Relaxed structures: P42/mnm IrO2(101) on P312 SrGeTeO6(11-20)

2 cells of IrO2(101) on 1 of SrGeTeO6(11-20), with [10-1] along [0001]; the film is strained by −1.4% and −1.8% in the plane and +1.3% along its normal. The learned potential PET-MAD placed the film on the substrate, for up to three pairs of terminations. DFT then relaxed up to 6 Å on each side of the interface, with the rest of the substrate held and the rest of the film rigid, and the same atoms of each slab alone.

The interface (8 Ge, 20 Ir, 88 O, 8 Sr and 8 Te atoms), relaxed in r2SCAN+rVV10:
132
Lattice="5.3973 0 0 0 8.7767 0 0 0 46.08" pbc="T T F"
O 3.788 6.067 6.615
O 3.788 2.665 6.702
O 4.374 8.753 7.455
Ge 3.187 1.461 7.718
Sr 5.305 4.234 7.678
O 1.926 0.047 7.755
Te 3.145 7.31 7.766
O 1.681 2.544 8.601
O 1.727 6.219 8.591
O 3.883 1.658 9.419
O 3.917 7.04 9.476
O 3.716 4.399 9.591
Sr 0.233 0.004 9.937
Te 2.647 2.912 10.23
Ge 2.661 5.836 10.25
O 1.507 4.414 10.726
O 1.593 1.637 11.224
O 1.619 7.112 11.16
O 3.696 5.949 11.835
O 3.685 2.79 11.859
O 3.773 0.013 12.172
Ge 2.699 1.463 12.776
Sr 0 4.388 12.776
Te 2.699 7.314 12.776
O 1.624 0.013 13.381
O 1.624 2.712 13.73
O 1.624 6.052 13.752
O 3.773 1.664 14.334
O 3.773 7.1 14.357
O 3.773 4.401 14.705
Sr 0 0 15.31
Te 2.699 2.926 15.31
Ge 2.699 5.851 15.31
O 1.624 4.401 15.915
O 1.624 1.664 16.286
O 1.624 7.1 16.263
O 3.773 2.712 16.89
O 3.773 6.052 16.868
O 3.773 0.013 17.239
Ge 2.699 1.463 17.844
Sr 0 4.388 17.844
Te 2.699 7.314 17.844
O 1.624 0.013 18.448
O 1.624 2.712 18.797
O 1.624 6.052 18.819
O 3.773 1.664 19.402
O 3.773 7.1 19.424
O 3.773 4.401 19.773
Sr 0 0 20.377
Te 2.699 2.926 20.377
Ge 2.699 5.851 20.377
O 1.624 4.401 20.982
O 1.682 7.176 21.23
O 1.668 1.611 21.301
O 3.778 2.673 21.976
O 3.711 6.026 22.028
O 3.853 8.758 22.507
Ge 2.671 1.484 22.919
Te 2.606 7.327 22.9
Sr 5.241 4.306 23.088
O 1.545 0.059 23.356
O 1.251 6.248 23.713
O 1.497 2.611 23.755
O 3.574 1.691 24.592
O 3.323 7.121 24.723
O 3.351 4.518 24.831
Sr 5.236 8.704 24.996
Ge 2.078 5.795 25.332
O 0.962 4.356 25.422
Te 2.328 2.955 25.484
O 0.783 1.968 26.251
O 0.967 6.809 26.419
O 2.325 0.511 27.399
O 2.413 5.175 27.356
O 4.96 0.037 27.454
O 5.006 4.521 27.477
Ir 0.77 1.35 28.11
Ir 3.434 3.666 28.051
Ir 0.75 5.834 28.107
Ir 3.437 8.075 28.248
O 4.544 2.232 28.892
O 1.863 2.802 28.895
O 4.562 6.672 28.998
O 1.836 7.171 29.013
O 0.576 5.006 29.938
O 3.264 0.041 30.033
O 0.572 0.616 29.975
O 3.295 4.421 29.98
Ir 1.669 3.626 30.741
Ir 4.372 1.451 30.752
Ir 4.367 5.81 30.769
Ir 1.644 8.007 30.8
O 2.774 2.27 31.586
O 0.074 2.81 31.578
O 2.772 6.647 31.602
O 0.068 7.177 31.608
O 1.475 4.466 32.549
O 1.47 0.08 32.577
O 4.181 0.612 32.564
O 4.171 4.983 32.569
Ir 2.586 1.436 33.388
Ir 5.284 3.629 33.388
Ir 2.586 5.824 33.388
Ir 5.284 8.018 33.388
O 1.007 2.285 34.214
O 3.699 2.775 34.217
O 1.007 6.674 34.214
O 3.699 7.163 34.217
O 5.081 0.08 35.178
O 2.382 0.595 35.181
O 5.081 4.468 35.178
O 2.382 4.983 35.181
Ir 0.791 1.415 36.018
Ir 3.49 3.648 36.019
Ir 0.791 5.803 36.018
Ir 3.49 8.036 36.019
O 4.583 2.25 36.797
O 1.884 2.81 36.798
O 4.583 6.638 36.797
O 1.884 7.199 36.798
O 3.257 0.098 37.815
O 0.557 0.575 37.815
O 3.257 4.486 37.815
O 0.557 4.963 37.815
Ir 4.347 1.548 38.619
Ir 1.647 3.513 38.619
Ir 4.347 5.937 38.619
Ir 1.647 7.902 38.619
O 2.822 2.281 39.453
O 0.122 2.79 39.455
O 2.822 6.669 39.453
O 0.122 7.179 39.455

The slab of P312 SrGeTeO6(11-20) alone (8 Ge, 48 O, 8 Sr and 8 Te atoms), relaxed in r2SCAN+rVV10:
72
Lattice="5.3973 0 0 0 8.7767 0 0 0 33.6" pbc="T T F"
O 3.788 6.067 6.837
O 3.788 2.665 6.924
O 4.374 8.753 7.677
Ge 3.187 1.461 7.94
Sr 5.305 4.234 7.9
O 1.926 0.047 7.977
Te 3.145 7.31 7.988
O 1.681 2.544 8.823
O 1.727 6.219 8.813
O 3.883 1.658 9.641
O 3.917 7.04 9.698
O 3.716 4.399 9.813
Sr 0.233 0.004 10.158
Te 2.647 2.912 10.452
Ge 2.661 5.836 10.472
O 1.507 4.414 10.948
O 1.593 1.637 11.446
O 1.619 7.112 11.381
O 3.685 2.79 12.081
O 3.696 5.949 12.057
O 3.773 0.013 12.393
Ge 2.699 1.463 12.998
Sr 0 4.388 12.998
Te 2.699 7.314 12.998
O 1.624 0.013 13.603
O 1.624 2.712 13.951
O 1.624 6.052 13.974
O 3.773 1.664 14.556
O 3.773 7.1 14.579
O 3.773 4.401 14.927
Sr 0 0 15.532
Te 2.699 2.926 15.532
Ge 2.699 5.851 15.532
O 1.624 4.401 16.137
O 1.624 1.664 16.507
O 1.624 7.1 16.485
O 3.773 2.712 17.112
O 3.773 6.052 17.09
O 3.773 0.013 17.461
Ge 2.699 1.463 18.066
Sr 0 4.388 18.066
Te 2.699 7.314 18.066
O 1.624 0.013 18.67
O 1.624 2.712 19.019
O 1.624 6.052 19.041
O 3.773 1.664 19.623
O 3.773 7.1 19.646
O 3.773 4.401 19.994
Sr 0 0 20.599
Te 2.699 2.926 20.599
Ge 2.699 5.851 20.599
O 1.624 4.401 21.204
O 1.698 1.572 21.541
O 1.709 7.174 21.524
O 3.773 2.723 22.212
O 3.805 6.036 22.151
O 3.879 0.026 22.648
Ge 2.729 1.447 23.122
Te 2.751 7.303 23.14
Sr 5.184 4.399 23.403
O 1.679 0.003 23.78
O 1.479 2.647 23.907
O 1.535 6.041 23.947
O 3.67 1.836 24.779
O 3.726 6.939 24.753
Te 2.267 2.929 25.599
O 3.487 4.432 25.594
Ge 2.224 5.851 25.646
Sr 0.091 8.628 25.71
O 1.045 4.362 25.905
O 1.634 1.691 26.749
O 1.625 7.055 26.657

The strained slab of P42/mnm IrO2(101) alone (20 Ir and 40 O atoms), relaxed in r2SCAN+rVV10:
60
Lattice="5.3973 0 0 0 8.7767 0 0 0 25.6" pbc="T T F"
O 4.963 0.113 6.785
O 2.265 0.603 6.784
O 4.963 4.502 6.785
O 2.265 4.992 6.784
Ir 0.753 1.362 7.578
Ir 3.452 3.743 7.578
Ir 0.753 5.751 7.578
Ir 3.452 8.132 7.578
O 4.544 2.314 8.371
O 1.846 2.791 8.371
O 4.544 6.703 8.371
O 1.846 7.179 8.371
O 3.202 0.088 9.383
O 0.504 0.629 9.383
O 3.202 4.476 9.383
O 0.504 5.018 9.383
Ir 4.312 1.476 10.169
Ir 1.613 3.629 10.169
Ir 4.312 5.864 10.169
Ir 1.613 8.018 10.169
O 2.727 2.294 11.015
O 0.028 2.811 11.014
O 2.727 6.682 11.015
O 0.028 7.2 11.014
O 1.42 0.101 11.971
O 4.119 0.616 11.971
O 1.42 4.489 11.971
O 4.119 5.005 11.971
Ir 2.535 1.456 12.8
Ir 5.233 3.649 12.8
Ir 2.535 5.844 12.8
Ir 5.233 8.038 12.8
O 0.956 2.306 13.627
O 3.648 2.795 13.629
O 0.956 6.694 13.627
O 3.648 7.183 13.629
O 5.03 0.1 14.59
O 2.332 0.615 14.593
O 5.03 4.489 14.59
O 2.332 5.003 14.593
Ir 0.74 1.435 15.431
Ir 3.439 3.668 15.431
Ir 0.74 5.824 15.431
Ir 3.439 8.056 15.431
O 4.532 2.27 16.209
O 1.833 2.83 16.21
O 4.532 6.658 16.209
O 1.833 7.219 16.21
O 3.206 0.118 17.227
O 0.506 0.595 17.227
O 3.206 4.506 17.227
O 0.506 4.983 17.227
Ir 4.296 1.568 18.031
Ir 1.596 3.533 18.031
Ir 4.296 5.957 18.031
Ir 1.596 7.922 18.031
O 2.771 2.301 18.865
O 0.071 2.811 18.867
O 2.771 6.689 18.865
O 0.071 7.199 18.867
